Relaxed surfaces of La2Pt2InPbGe2 (Immm)

Miller indices refer to the conventional cell with roughly a = 4.5 Å, b = 9.5 Å, c = 17.4 Å. A slab's termination, or an adsorbate's site, needn't be the most stable one. Unless it was free, the lattice is the bulk crystal's, which may come from another functional.

A (105) slab with H added as an adsorbate (12 Ge, 1 H, 6 In, 12 La, 6 Pb and 12 Pt atoms), relaxed in RPBE with the first 27 atoms held:
49
Lattice="9.6324 0 0 -4.8162 14.4773 0 0 0 22.8919" pbc="T T F"
Pb 4.816 5.121 6.709
Pb 4.816 9.675 6.894
In 0 4.683 7.167
La 4.816 1.359 7.347
Pt 2.553 3.665 7.304
Pt 7.079 3.665 7.304
In 0 9.81 7.27
Ge -1.362 12.952 7.377
Ge 1.362 12.952 7.377
La 4.816 13.037 7.531
Ge 1.285 1.596 7.743
Ge 8.348 1.596 7.743
La -2.449 7.377 7.755
La 2.449 7.377 7.755
Pt -2.433 10.762 8.213
Pt 2.433 10.762 8.213
Pt 2.424 0.004 9.362
Pt 7.208 0.004 9.362
Pb 4.816 6.109 9.783
In 0 6.248 9.95
La 0 12.162 10.133
La 2.477 3.599 10.196
La 7.155 3.599 10.196
Ge -1.494 9.401 10.198
Ge 1.494 9.401 10.198
Ge -3.322 12.276 10.193
Ge 3.322 12.276 10.193
La 4.816 9.508 10.265
In 0 0.914 10.459
Pb 4.816 1.183 10.56
Pt 2.424 7.194 11.033
Pt 7.208 7.194 11.033
Pt -2.379 10.914 12.182
Pt 2.379 10.914 12.182
H 0 13.469 12.212
La -2.296 14.277 12.615
La 2.296 14.277 12.615
Ge -1.289 5.595 12.656
Ge 1.289 5.595 12.656
La 0 8.595 12.82
La 4.816 5.832 13.043
Ge 3.457 8.724 13.026
Ge 6.175 8.724 13.026
Pt 2.545 3.521 13.082
Pt 7.087 3.521 13.082
In 4.816 11.859 13.115
In 0 2.509 13.244
Pb 4.816 2.094 13.68
Pb 0 11.921 13.682

A (105) slab with H added as an adsorbate (12 Ge, 1 H, 6 In, 12 La, 6 Pb and 12 Pt atoms), relaxed in RPBE with the first 27 atoms held:
49
Lattice="9.6324 0 0 -4.8162 14.4773 0 0 0 22.8919" pbc="T T F"
Pb 4.816 5.121 6.709
Pb 4.816 9.675 6.894
In 0 4.683 7.167
La 4.816 1.359 7.347
Pt 2.553 3.665 7.304
Pt 7.079 3.665 7.304
In 0 9.81 7.27
Ge -1.362 12.952 7.377
Ge 1.362 12.952 7.377
La 4.816 13.037 7.531
Ge 1.285 1.596 7.743
Ge 8.348 1.596 7.743
La -2.449 7.377 7.755
La 2.449 7.377 7.755
Pt -2.433 10.762 8.213
Pt 2.433 10.762 8.213
Pt 2.424 0.004 9.362
Pt 7.208 0.004 9.362
Pb 4.816 6.109 9.783
In 0 6.248 9.95
La 0 12.162 10.133
La 2.477 3.599 10.196
La 7.155 3.599 10.196
Ge -1.494 9.401 10.198
Ge 1.494 9.401 10.198
Ge -3.322 12.276 10.193
Ge 3.322 12.276 10.193
La 4.827 9.513 10.299
In 0 0.955 10.447
Pb 4.817 1.096 10.605
Pt 7.198 7.202 11.036
Pt 2.432 7.213 11.09
Pt -2.398 10.912 12.188
Pt 2.368 10.945 12.195
Ge -1.271 5.599 12.636
La -2.354 14.297 12.631
La 2.352 14.293 12.636
Ge 1.299 5.619 12.678
La -0.042 8.644 12.838
Ge 3.503 8.763 12.921
La 4.875 5.797 13.034
Pt 2.56 3.544 13.096
Pt 7.083 3.534 13.093
Ge 6.284 8.703 13.079
In 4.81 11.901 13.139
In 0.009 2.522 13.222
Pb -0.018 11.996 13.516
Pb 4.818 2.079 13.684
H 3.263 8.109 14.371

A (105) slab with CH3 added as an adsorbate (1 C, 12 Ge, 3 H, 6 In, 12 La, 6 Pb and 12 Pt atoms), relaxed in RPBE with the first 27 atoms held:
52
Lattice="9.6324 0 0 -4.8162 14.4773 0 0 0 22.8919" pbc="T T F"
Pb 4.816 5.121 6.709
Pb 4.816 9.675 6.894
In 0 4.683 7.167
La 4.816 1.359 7.347
Pt 2.553 3.665 7.304
Pt 7.079 3.665 7.304
In 0 9.81 7.27
Ge -1.362 12.952 7.377
Ge 1.362 12.952 7.377
La 4.816 13.037 7.531
Ge 1.285 1.596 7.743
Ge 8.348 1.596 7.743
La -2.449 7.377 7.755
La 2.449 7.377 7.755
Pt -2.433 10.762 8.213
Pt 2.433 10.762 8.213
Pt 2.424 0.004 9.362
Pt 7.208 0.004 9.362
Pb 4.816 6.109 9.783
In 0 6.248 9.95
La 0 12.162 10.133
La 2.477 3.599 10.196
La 7.155 3.599 10.196
Ge -1.494 9.401 10.198
Ge 1.494 9.401 10.198
Ge -3.322 12.276 10.193
Ge 3.322 12.276 10.193
La 4.81 9.508 10.321
In -0.002 0.952 10.445
Pb 4.817 1.095 10.606
Pt 2.434 7.199 11.03
Pt 7.198 7.226 11.157
Pt -2.375 10.943 12.186
Pt 2.394 10.916 12.188
Ge 1.275 5.595 12.644
La -2.356 14.299 12.634
La 2.352 14.286 12.633
Ge -1.287 5.597 12.676
La 0.071 8.639 12.83
La 4.702 5.786 13.015
Ge 6.14 8.778 12.991
Pt 2.545 3.519 13.093
Pt 7.072 3.534 13.092
Ge 3.352 8.703 13.087
In 4.822 11.906 13.129
In -0.014 2.509 13.225
Pb 0.002 11.992 13.51
Pb 4.816 2.074 13.687
C 6.475 8.283 14.959
H 6.17 7.258 15.239
H -2.091 8.371 15.222
H 5.911 8.99 15.582

A (105) slab with CH3 added as an adsorbate (1 C, 12 Ge, 3 H, 6 In, 12 La, 6 Pb and 12 Pt atoms), relaxed in RPBE with the first 27 atoms held:
52
Lattice="9.6324 0 0 -4.8162 14.4773 0 0 0 22.8919" pbc="T T F"
Pb 4.816 5.121 6.709
Pb 4.816 9.675 6.894
In 0 4.683 7.167
La 4.816 1.359 7.347
Pt 2.553 3.665 7.304
Pt 7.079 3.665 7.304
In 0 9.81 7.27
Ge -1.362 12.952 7.377
Ge 1.362 12.952 7.377
La 4.816 13.037 7.531
Ge 1.285 1.596 7.743
Ge 8.348 1.596 7.743
La -2.449 7.377 7.755
La 2.449 7.377 7.755
Pt -2.433 10.762 8.213
Pt 2.433 10.762 8.213
Pt 2.424 0.004 9.362
Pt 7.208 0.004 9.362
Pb 4.816 6.109 9.783
In 0 6.248 9.95
La 0 12.162 10.133
La 2.477 3.599 10.196
La 7.155 3.599 10.196
Ge -1.494 9.401 10.198
Ge 1.494 9.401 10.198
Ge -3.322 12.276 10.193
Ge 3.322 12.276 10.193
La 4.816 9.509 10.246
In 0 0.938 10.438
Pb 4.816 1.106 10.607
Pt 2.426 7.198 11.033
Pt 7.207 7.198 11.033
Pt -2.383 10.93 12.153
Pt 2.383 10.928 12.154
La -2.407 14.325 12.627
La 2.408 14.329 12.627
Ge -1.288 5.608 12.653
Ge 1.288 5.609 12.654
La -0.001 8.687 12.929
La 4.816 5.846 13.042
Ge 3.453 8.738 13.002
Ge 6.179 8.738 13.001
Pt 2.548 3.529 13.084
Pt 7.085 3.526 13.083
In 4.815 11.851 13.123
In 0.001 2.513 13.235
Pb 0.001 11.97 13.575
Pb 4.815 2.075 13.686
C -0.002 10.293 15.343
H -0.927 9.695 15.393
H 0.912 9.677 15.407
H 0 10.953 16.218

A (105) slab (12 Ge, 6 In, 12 La, 6 Pb and 12 Pt atoms), relaxed in RPBE with the first 27 atoms held:
48
Lattice="9.6324 0 0 -4.8162 14.4773 0 0 0 22.8919" pbc="T T F"
Pb 4.816 5.121 6.709
Pb 4.816 9.675 6.894
In 0 4.683 7.167
La 4.816 1.359 7.347
Pt 2.553 3.665 7.304
Pt 7.079 3.665 7.304
In 0 9.81 7.27
Ge -1.362 12.952 7.377
Ge 1.362 12.952 7.377
La 4.816 13.037 7.531
Ge 1.285 1.596 7.743
Ge 8.348 1.596 7.743
La -2.449 7.377 7.755
La 2.449 7.377 7.755
Pt -2.433 10.762 8.213
Pt 2.433 10.762 8.213
Pt 2.424 0.004 9.362
Pt 7.208 0.004 9.362
Pb 4.816 6.109 9.783
In 0 6.248 9.95
La 0 12.162 10.133
La 2.477 3.599 10.196
La 7.155 3.599 10.196
Ge -1.494 9.401 10.198
Ge 1.494 9.401 10.198
Ge -3.322 12.276 10.193
Ge 3.322 12.276 10.193
La 4.815 9.512 10.259
In 0 0.954 10.445
Pb 4.817 1.095 10.605
Pt 2.423 7.195 11.028
Pt 7.209 7.196 11.03
Pt -2.385 10.913 12.178
Pt 2.384 10.914 12.179
La -2.36 14.293 12.632
La 2.359 14.289 12.633
Ge -1.289 5.609 12.66
Ge 1.288 5.609 12.661
La 0.002 8.639 12.865
La 4.813 5.83 13.044
Ge 3.453 8.72 13.018
Ge 6.178 8.721 13.018
Pt 2.552 3.535 13.09
Pt 7.078 3.536 13.087
In 4.816 11.852 13.127
In -0.002 2.519 13.227
Pb -0.002 11.994 13.503
Pb 4.816 2.079 13.678
